Relaxed surfaces of IrPt (R-3m)

Miller indices refer to the conventional cell with roughly a = 2.7 Å, c = 54.2 Å. A slab's termination, or an adsorbate's site, needn't be the most stable one. Unless it was free, the lattice is the bulk crystal's, which may come from another functional.

A (0001) slab (4 Ir and 4 Pt atoms), relaxed in r2SCAN:
8
Lattice="2.743 0 0 -1.3715 2.3755 0 0 0 30.0721" pbc="T T F"
Pt 0 0 7.173
Pt 1.372 0.792 9.51
Ir 0 1.584 11.756
Ir 0 0 13.922
Ir 1.372 0.792 16.15
Ir 0 1.584 18.316
Pt 0 0 20.562
Pt 1.372 0.792 22.899

A (0001) slab with H2O added as an adsorbate (2 H, 28 Ir, 1 O and 28 Pt atoms), relaxed in r2SCAN with the first 28 atoms held:
59
Lattice="-1.3715 7.1265 0 -6.8575 2.3755 0 0 0 30.0721" pbc="T T F"
Pt 0 0 5.923
Pt -4.115 2.376 5.923
Pt -1.372 2.376 5.923
Pt -5.486 4.751 5.923
Pt -2.743 4.751 5.923
Pt -6.858 7.127 5.923
Pt -4.115 7.127 5.923
Pt -1.372 0.792 8.26
Pt -5.486 3.167 8.26
Pt -2.743 3.167 8.26
Pt -6.858 5.543 8.26
Pt -4.115 5.543 8.26
Pt -1.372 5.543 8.26
Pt -5.486 7.918 8.26
Ir -2.743 1.584 10.506
Ir -6.858 3.959 10.506
Ir -4.115 3.959 10.506
Ir -1.372 3.959 10.506
Ir -5.486 6.335 10.506
Ir -2.743 6.335 10.506
Ir -6.858 8.71 10.506
Ir 0 0 12.672
Ir -4.115 2.376 12.672
Ir -1.372 2.376 12.672
Ir -5.486 4.751 12.672
Ir -2.743 4.751 12.672
Ir -6.858 7.127 12.672
Ir -4.115 7.127 12.672
Ir -1.371 0.794 14.893
Ir -5.485 3.166 14.894
Ir -2.743 3.167 14.896
Ir -6.857 5.542 14.897
Ir -4.114 5.543 14.897
Ir -1.373 5.542 14.894
Ir -5.486 7.918 14.897
Ir -2.743 1.583 17.064
Ir -6.86 3.959 17.066
Ir -4.114 3.959 17.062
Ir -1.373 3.958 17.062
Ir -5.487 6.334 17.061
Ir -2.743 6.33 17.065
Ir -6.855 8.711 17.063
Pt 0 0.002 19.298
Pt -4.113 2.38 19.319
Pt -1.373 2.381 19.318
Pt -2.744 4.748 19.322
Pt -5.486 4.755 19.306
Pt -6.858 7.13 19.306
Pt -4.115 7.13 19.308
Pt -1.366 0.8 21.648
Pt -5.498 3.186 21.647
Pt -4.124 5.569 21.649
Pt -1.366 5.572 21.648
Pt -2.744 3.194 21.667
Pt -6.849 5.566 21.652
Pt -5.489 7.926 21.651
O -2.731 3.013 24.11
H -3.445 2.363 24.165
H -1.922 2.487 24.167

A (0001) slab with NH3 added as an adsorbate (3 H, 28 Ir, 1 N and 28 Pt atoms), relaxed in r2SCAN with the first 28 atoms held:
60
Lattice="-1.3715 7.1265 0 -6.8575 2.3755 0 0 0 30.0721" pbc="T T F"
Pt 0 0 5.923
Pt -4.115 2.376 5.923
Pt -1.372 2.376 5.923
Pt -5.486 4.751 5.923
Pt -2.743 4.751 5.923
Pt -6.858 7.127 5.923
Pt -4.115 7.127 5.923
Pt -1.372 0.792 8.26
Pt -5.486 3.167 8.26
Pt -2.743 3.167 8.26
Pt -6.858 5.543 8.26
Pt -4.115 5.543 8.26
Pt -1.372 5.543 8.26
Pt -5.486 7.918 8.26
Ir -2.743 1.584 10.506
Ir -6.858 3.959 10.506
Ir -4.115 3.959 10.506
Ir -1.372 3.959 10.506
Ir -5.486 6.335 10.506
Ir -2.743 6.335 10.506
Ir -6.858 8.71 10.506
Ir 0 0 12.672
Ir -4.115 2.376 12.672
Ir -1.372 2.376 12.672
Ir -5.486 4.751 12.672
Ir -2.743 4.751 12.672
Ir -6.858 7.127 12.672
Ir -4.115 7.127 12.672
Ir -1.368 0.791 14.89
Ir -5.486 3.167 14.897
Ir -2.744 3.169 14.897
Ir -6.859 5.541 14.897
Ir -4.117 5.54 14.89
Ir -1.369 5.543 14.897
Ir -5.487 7.922 14.89
Ir -2.741 1.583 17.057
Ir -6.855 3.958 17.068
Ir -4.117 3.958 17.068
Ir -1.372 3.959 17.059
Ir -5.486 6.337 17.057
Ir -2.745 6.334 17.057
Ir -6.858 8.713 17.068
Pt -6.852 2.378 19.337
Pt -4.12 2.379 19.337
Pt -1.374 2.376 19.305
Pt -5.487 4.745 19.337
Pt -2.742 4.753 19.305
Pt -6.856 7.124 19.305
Pt -4.115 7.127 19.287
Pt -1.393 0.79 21.65
Pt -4.105 5.562 21.65
Pt -5.474 7.9 21.65
Pt -5.486 3.167 21.711
Pt -2.723 3.173 21.656
Pt -1.377 5.523 21.656
Pt -6.872 5.557 21.656
N -5.486 3.167 23.833
H -6.296 2.651 24.157
H -4.634 2.723 24.157
H -5.528 4.127 24.157
